Relaxed structures from a DFT study of Ta(CH3O)(NH) adsorbed on N-terminated ε-TaN(10-11)

They can include metastable forms and reference structures, such as a clean host or a free molecule. Learned potentials proposed many of the starting structures, and made any amorphous part.

A slab (CH4N49OTa49), relaxed in rev-vdW-DF2 with the first 56 atoms held:
104
Lattice="10.7408 0 0 0 10.4199 0 0 0 27.5" pbc="T T F"
N 3.712 1.023 6
N 9.083 3.628 6
N 3.712 6.233 6
N 9.083 8.838 6
Ta 5.541 0 6.553
Ta 0.17 2.605 6.553
Ta 5.541 5.21 6.553
Ta 0.17 7.815 6.553
Ta 2.224 0 6.961
N 7.594 0.559 6.961
Ta 7.594 2.605 6.961
N 2.224 3.164 6.961
Ta 2.224 5.21 6.961
N 7.594 5.769 6.961
Ta 7.594 7.815 6.961
N 2.224 8.374 6.961
Ta 9.648 0 7.369
Ta 4.277 2.605 7.369
Ta 9.648 5.21 7.369
Ta 4.277 7.815 7.369
N 0.735 1.023 7.922
N 6.106 3.628 7.922
N 0.735 6.233 7.922
N 6.106 8.838 7.922
N 5.292 1.023 8.447
N 10.662 3.628 8.447
N 5.292 6.233 8.447
N 10.662 8.838 8.447
Ta 7.12 0 9
Ta 1.75 2.605 9
Ta 7.12 5.21 9
Ta 1.75 7.815 9
Ta 3.803 0 9.408
N 9.174 0.559 9.408
Ta 9.174 2.605 9.408
N 3.803 3.164 9.408
Ta 3.803 5.21 9.408
N 9.174 5.769 9.408
Ta 9.174 7.815 9.408
N 3.803 8.374 9.408
Ta 0.486 0 9.816
Ta 5.857 2.605 9.816
Ta 0.486 5.21 9.816
Ta 5.857 7.815 9.816
N 2.315 1.023 10.369
N 7.685 3.628 10.369
N 2.315 6.233 10.369
N 7.685 8.838 10.369
N 6.872 1.023 10.894
N 1.501 3.628 10.894
N 6.872 6.233 10.894
N 1.501 8.838 10.894
Ta 8.7 0 11.447
Ta 3.33 2.605 11.447
Ta 8.7 5.21 11.447
Ta 3.33 7.815 11.447
N 0.022 0.563 11.829
N 5.376 8.363 11.844
Ta 0.017 2.601 11.858
N 5.384 3.151 11.861
Ta 5.394 5.187 11.851
N 0.015 5.766 11.858
Ta 0.03 7.806 11.873
Ta 5.385 10.408 11.851
Ta 7.435 2.61 12.268
Ta 2.068 5.205 12.272
Ta 7.431 7.805 12.266
Ta 2.072 10.405 12.269
N 3.901 1.031 12.784
N 9.269 3.631 12.803
N 3.907 6.221 12.788
N 9.252 8.832 12.783
N 8.403 1.008 13.329
N 3.03 3.594 13.351
N 8.425 6.225 13.353
N 3.06 8.787 13.369
Ta 10.274 0.032 13.848
Ta 4.98 2.594 13.939
Ta 10.344 5.24 13.939
Ta 4.992 7.799 13.912
N 1.601 0.553 14.267
Ta 1.487 2.602 14.329
N 7.006 3.186 14.323
Ta 6.877 5.201 14.274
N 1.641 5.8 14.331
Ta 1.514 7.792 14.319
N 7.002 8.371 14.339
Ta 6.869 10.388 14.258
Ta 9.106 2.638 14.603
Ta 3.733 5.229 14.592
Ta 9.091 7.894 14.596
Ta 3.737 10.39 14.693
N 5.401 0.95 15.16
N 10.738 3.631 15.164
N 5.382 6.181 15.161
N 0.009 8.902 15.319
Ta 0.965 0.05 16.231
N 2.768 9.61 16.334
H 3.181 9.166 17.157
O 0.196 0.628 17.843
H 10.29 2.547 18.257
H 9.163 1.222 18.711
C 10.22 1.526 18.665
H 10.643 1.511 19.681

A slab (CH4N49OTa49), relaxed in rev-vdW-DF2 with the first 56 atoms held:
104
Lattice="10.7408 0 0 0 10.4199 0 0 0 27.5" pbc="T T F"
N 3.712 1.023 6
N 9.083 3.628 6
N 3.712 6.233 6
N 9.083 8.838 6
Ta 5.541 0 6.553
Ta 0.17 2.605 6.553
Ta 5.541 5.21 6.553
Ta 0.17 7.815 6.553
Ta 2.224 0 6.961
N 7.594 0.559 6.961
Ta 7.594 2.605 6.961
N 2.224 3.164 6.961
Ta 2.224 5.21 6.961
N 7.594 5.769 6.961
Ta 7.594 7.815 6.961
N 2.224 8.374 6.961
Ta 9.648 0 7.369
Ta 4.277 2.605 7.369
Ta 9.648 5.21 7.369
Ta 4.277 7.815 7.369
N 0.735 1.023 7.922
N 6.106 3.628 7.922
N 0.735 6.233 7.922
N 6.106 8.838 7.922
N 5.292 1.023 8.447
N 10.662 3.628 8.447
N 5.292 6.233 8.447
N 10.662 8.838 8.447
Ta 7.12 0 9
Ta 1.75 2.605 9
Ta 7.12 5.21 9
Ta 1.75 7.815 9
Ta 3.803 0 9.408
N 9.174 0.559 9.408
Ta 9.174 2.605 9.408
N 3.803 3.164 9.408
Ta 3.803 5.21 9.408
N 9.174 5.769 9.408
Ta 9.174 7.815 9.408
N 3.803 8.374 9.408
Ta 0.486 0 9.816
Ta 5.857 2.605 9.816
Ta 0.486 5.21 9.816
Ta 5.857 7.815 9.816
N 2.315 1.023 10.369
N 7.685 3.628 10.369
N 2.315 6.233 10.369
N 7.685 8.838 10.369
N 6.872 1.023 10.894
N 1.501 3.628 10.894
N 6.872 6.233 10.894
N 1.501 8.838 10.894
Ta 8.7 0 11.447
Ta 3.33 2.605 11.447
Ta 8.7 5.21 11.447
Ta 3.33 7.815 11.447
N 0.006 5.758 11.844
N 5.392 8.378 11.829
N 0.013 0.546 11.861
Ta 0.024 2.582 11.851
N 5.386 3.161 11.858
Ta 5.401 5.201 11.873
Ta 0.014 7.803 11.851
Ta 5.387 10.416 11.858
Ta 2.065 0.005 12.268
Ta 7.439 2.599 12.272
Ta 2.061 5.2 12.265
Ta 7.442 7.8 12.269
N 3.899 1.026 12.803
N 9.277 3.616 12.788
N 3.881 6.227 12.783
N 9.272 8.846 12.784
N 3.032 8.822 13.33
N 8.4 0.988 13.351
N 3.054 3.62 13.353
N 8.43 6.182 13.368
Ta 4.904 7.846 13.848
Ta 4.974 2.634 13.939
Ta 10.362 5.194 13.912
Ta 10.35 10.409 13.939
N 1.636 0.581 14.323
Ta 1.507 2.596 14.273
N 7.011 3.195 14.33
Ta 6.885 5.186 14.318
N 1.632 5.766 14.339
Ta 1.498 7.783 14.259
N 6.971 8.368 14.267
Ta 6.857 10.417 14.33
Ta 3.736 0.033 14.603
Ta 9.103 2.624 14.592
Ta 3.72 5.288 14.596
Ta 9.106 7.785 14.693
N 5.367 1.026 15.164
N 0.011 3.576 15.161
N 0.03 8.765 15.16
N 5.38 6.296 15.317
Ta 6.332 7.864 16.232
N 8.136 7.007 16.335
H 8.549 6.558 17.155
O 5.548 8.416 17.845
H 4.865 10.307 18.32
H 3.732 8.955 18.661
C 4.787 9.268 18.676
H 5.166 9.207 19.708

A slab (CH4N49OTa49), relaxed in rev-vdW-DF2 with the first 56 atoms held:
104
Lattice="10.7408 0 0 0 10.4199 0 0 0 27.5" pbc="T T F"
N 3.712 1.023 6
N 9.083 3.628 6
N 3.712 6.233 6
N 9.083 8.838 6
Ta 5.541 0 6.553
Ta 0.17 2.605 6.553
Ta 5.541 5.21 6.553
Ta 0.17 7.815 6.553
Ta 2.224 0 6.961
N 7.594 0.559 6.961
Ta 7.594 2.605 6.961
N 2.224 3.164 6.961
Ta 2.224 5.21 6.961
N 7.594 5.769 6.961
Ta 7.594 7.815 6.961
N 2.224 8.374 6.961
Ta 9.648 0 7.369
Ta 4.277 2.605 7.369
Ta 9.648 5.21 7.369
Ta 4.277 7.815 7.369
N 0.735 1.023 7.922
N 6.106 3.628 7.922
N 0.735 6.233 7.922
N 6.106 8.838 7.922
N 5.292 1.023 8.447
N 10.662 3.628 8.447
N 5.292 6.233 8.447
N 10.662 8.838 8.447
Ta 7.12 0 9
Ta 1.75 2.605 9
Ta 7.12 5.21 9
Ta 1.75 7.815 9
Ta 3.803 0 9.408
N 9.174 0.559 9.408
Ta 9.174 2.605 9.408
N 3.803 3.164 9.408
Ta 3.803 5.21 9.408
N 9.174 5.769 9.408
Ta 9.174 7.815 9.408
N 3.803 8.374 9.408
Ta 0.486 0 9.816
Ta 5.857 2.605 9.816
Ta 0.486 5.21 9.816
Ta 5.857 7.815 9.816
N 2.315 1.023 10.369
N 7.685 3.628 10.369
N 2.315 6.233 10.369
N 7.685 8.838 10.369
N 6.872 1.023 10.894
N 1.501 3.628 10.894
N 6.872 6.233 10.894
N 1.501 8.838 10.894
Ta 8.7 0 11.447
Ta 3.33 2.605 11.447
Ta 8.7 5.21 11.447
Ta 3.33 7.815 11.447
N 0.006 0.548 11.844
N 5.392 3.168 11.829
Ta 0.014 2.593 11.851
Ta 5.387 5.206 11.858
N 0.013 5.756 11.861
Ta 0.024 7.792 11.851
N 5.386 8.371 11.858
Ta 5.401 10.411 11.873
Ta 7.442 2.59 12.269
Ta 2.065 5.215 12.268
Ta 7.439 7.809 12.272
Ta 2.061 10.41 12.266
N 3.881 1.017 12.783
N 9.272 3.636 12.784
N 3.898 6.236 12.803
N 9.277 8.826 12.788
N 3.032 3.613 13.329
N 8.43 0.972 13.369
N 8.4 6.198 13.351
N 3.054 8.83 13.353
Ta 4.904 2.637 13.847
Ta 10.35 5.199 13.939
Ta 4.973 7.844 13.939
Ta 10.363 10.404 13.912
N 1.632 0.556 14.339
Ta 1.498 2.574 14.258
N 6.972 3.158 14.267
Ta 6.857 5.207 14.329
N 1.635 5.791 14.323
Ta 1.507 7.806 14.274
N 7.012 8.405 14.331
Ta 6.884 10.397 14.318
Ta 3.721 0.079 14.596
Ta 3.736 5.243 14.603
Ta 9.103 7.834 14.592
Ta 9.107 2.576 14.693
N 0.03 3.555 15.16
N 5.367 6.236 15.164
N 0.011 8.786 15.161
N 5.38 1.087 15.318
Ta 6.334 2.656 16.23
N 8.138 1.798 16.336
H 8.551 1.353 17.158
O 5.553 3.229 17.839
H 4.881 5.139 18.251
H 3.756 3.801 18.672
C 4.811 4.115 18.651
H 5.213 4.097 19.675

A slab (CH4N49OTa49), relaxed in rev-vdW-DF2 with the first 56 atoms held:
104
Lattice="10.7408 0 0 0 10.4199 0 0 0 27.5" pbc="T T F"
N 3.712 1.023 6
N 9.083 3.628 6
N 3.712 6.233 6
N 9.083 8.838 6
Ta 5.541 0 6.553
Ta 0.17 2.605 6.553
Ta 5.541 5.21 6.553
Ta 0.17 7.815 6.553
Ta 2.224 0 6.961
N 7.594 0.559 6.961
Ta 7.594 2.605 6.961
N 2.224 3.164 6.961
Ta 2.224 5.21 6.961
N 7.594 5.769 6.961
Ta 7.594 7.815 6.961
N 2.224 8.374 6.961
Ta 9.648 0 7.369
Ta 4.277 2.605 7.369
Ta 9.648 5.21 7.369
Ta 4.277 7.815 7.369
N 0.735 1.023 7.922
N 6.106 3.628 7.922
N 0.735 6.233 7.922
N 6.106 8.838 7.922
N 5.292 1.023 8.447
N 10.662 3.628 8.447
N 5.292 6.233 8.447
N 10.662 8.838 8.447
Ta 7.12 0 9
Ta 1.75 2.605 9
Ta 7.12 5.21 9
Ta 1.75 7.815 9
Ta 3.803 0 9.408
N 9.174 0.559 9.408
Ta 9.174 2.605 9.408
N 3.803 3.164 9.408
Ta 3.803 5.21 9.408
N 9.174 5.769 9.408
Ta 9.174 7.815 9.408
N 3.803 8.374 9.408
Ta 0.486 0 9.816
Ta 5.857 2.605 9.816
Ta 0.486 5.21 9.816
Ta 5.857 7.815 9.816
N 2.315 1.023 10.369
N 7.685 3.628 10.369
N 2.315 6.233 10.369
N 7.685 8.838 10.369
N 6.872 1.023 10.894
N 1.501 3.628 10.894
N 6.872 6.233 10.894
N 1.501 8.838 10.894
Ta 8.7 0 11.447
Ta 3.33 2.605 11.447
Ta 8.7 5.21 11.447
Ta 3.33 7.815 11.447
Ta 0.024 2.597 11.848
N 5.389 3.179 11.802
Ta 0.016 7.806 11.846
N 0.009 0.558 11.853
Ta 5.38 5.212 11.863
N 0.016 5.766 11.86
N 5.382 8.367 11.869
Ta 5.394 10.407 11.865
Ta 7.454 2.593 12.256
Ta 2.076 5.221 12.278
Ta 7.431 7.814 12.268
Ta 2.066 10.412 12.261
N 3.904 1.017 12.803
N 9.294 3.626 12.791
N 3.889 6.237 12.827
N 9.265 8.833 12.789
N 8.396 0.978 13.347
N 3.053 3.588 13.312
N 8.408 6.21 13.342
N 3.047 8.814 13.378
Ta 5.018 2.624 13.832
Ta 10.322 0.026 13.921
Ta 4.976 7.789 13.948
Ta 10.362 5.22 13.95
Ta 6.823 0.023 14.312
N 1.592 0.581 14.278
N 7.045 3.186 14.295
Ta 6.868 5.195 14.269
N 1.613 5.831 14.297
Ta 1.472 7.823 14.259
N 6.981 8.425 14.32
Ta 1.588 2.597 14.42
Ta 9.123 2.639 14.598
Ta 9.081 7.861 14.596
Ta 3.615 0.123 14.653
Ta 3.708 5.061 14.692
N 10.722 3.598 15.196
N 5.36 6.137 15.161
N 10.723 8.801 15.158
N 5.376 1.12 15.319
N 2.712 3.751 16.089
Ta 4.087 2.3 16.446
H 2.022 4.126 16.754
O 4.662 1.891 18.198
H 6.235 0.655 18.718
C 5.412 1.22 19.186
H 4.764 0.52 19.735
H 5.832 1.951 19.894

A slab (CH4N49OTa49), relaxed in rev-vdW-DF2 with the first 56 atoms held:
104
Lattice="10.7408 0 0 0 10.4199 0 0 0 27.5" pbc="T T F"
N 3.712 1.023 6
N 9.083 3.628 6
N 3.712 6.233 6
N 9.083 8.838 6
Ta 5.541 0 6.553
Ta 0.17 2.605 6.553
Ta 5.541 5.21 6.553
Ta 0.17 7.815 6.553
Ta 2.224 0 6.961
N 7.594 0.559 6.961
Ta 7.594 2.605 6.961
N 2.224 3.164 6.961
Ta 2.224 5.21 6.961
N 7.594 5.769 6.961
Ta 7.594 7.815 6.961
N 2.224 8.374 6.961
Ta 9.648 0 7.369
Ta 4.277 2.605 7.369
Ta 9.648 5.21 7.369
Ta 4.277 7.815 7.369
N 0.735 1.023 7.922
N 6.106 3.628 7.922
N 0.735 6.233 7.922
N 6.106 8.838 7.922
N 5.292 1.023 8.447
N 10.662 3.628 8.447
N 5.292 6.233 8.447
N 10.662 8.838 8.447
Ta 7.12 0 9
Ta 1.75 2.605 9
Ta 7.12 5.21 9
Ta 1.75 7.815 9
Ta 3.803 0 9.408
N 9.174 0.559 9.408
Ta 9.174 2.605 9.408
N 3.803 3.164 9.408
Ta 3.803 5.21 9.408
N 9.174 5.769 9.408
Ta 9.174 7.815 9.408
N 3.803 8.374 9.408
Ta 0.486 0 9.816
Ta 5.857 2.605 9.816
Ta 0.486 5.21 9.816
Ta 5.857 7.815 9.816
N 2.315 1.023 10.369
N 7.685 3.628 10.369
N 2.315 6.233 10.369
N 7.685 8.838 10.369
N 6.872 1.023 10.894
N 1.501 3.628 10.894
N 6.872 6.233 10.894
N 1.501 8.838 10.894
Ta 8.7 0 11.447
Ta 3.33 2.605 11.447
Ta 8.7 5.21 11.447
Ta 3.33 7.815 11.447
N 0.022 0.563 11.829
N 5.376 8.363 11.844
Ta 0.017 2.601 11.858
N 5.384 3.151 11.861
Ta 5.394 5.187 11.851
N 0.015 5.766 11.858
Ta 0.03 7.806 11.873
Ta 5.385 10.408 11.851
Ta 7.435 2.61 12.268
Ta 2.068 5.204 12.272
Ta 7.431 7.805 12.266
Ta 2.072 10.405 12.269
N 3.901 1.031 12.784
N 9.269 3.631 12.803
N 3.907 6.221 12.788
N 9.252 8.832 12.783
N 8.403 1.008 13.33
N 3.03 3.593 13.351
N 8.425 6.225 13.353
N 3.06 8.787 13.369
Ta 10.274 0.032 13.847
Ta 4.979 2.594 13.939
Ta 10.344 5.239 13.939
Ta 4.992 7.799 13.912
N 1.601 0.553 14.267
Ta 1.487 2.602 14.329
N 7.006 3.186 14.323
Ta 6.877 5.201 14.273
N 1.641 5.799 14.331
Ta 1.514 7.791 14.318
N 7.002 8.371 14.339
Ta 6.869 10.388 14.259
Ta 9.106 2.638 14.603
Ta 3.732 5.229 14.592
Ta 9.091 7.893 14.596
Ta 3.736 10.39 14.694
N 5.4 0.95 15.16
N 10.737 3.631 15.164
N 5.382 6.18 15.161
N 0.01 8.901 15.317
Ta 0.962 0.048 16.232
N 2.767 9.613 16.336
H 3.18 9.168 17.16
O 0.181 0.602 17.846
H 10.279 2.498 18.353
H 9.107 1.167 18.646
C 10.17 1.454 18.684
H 10.53 1.361 19.72
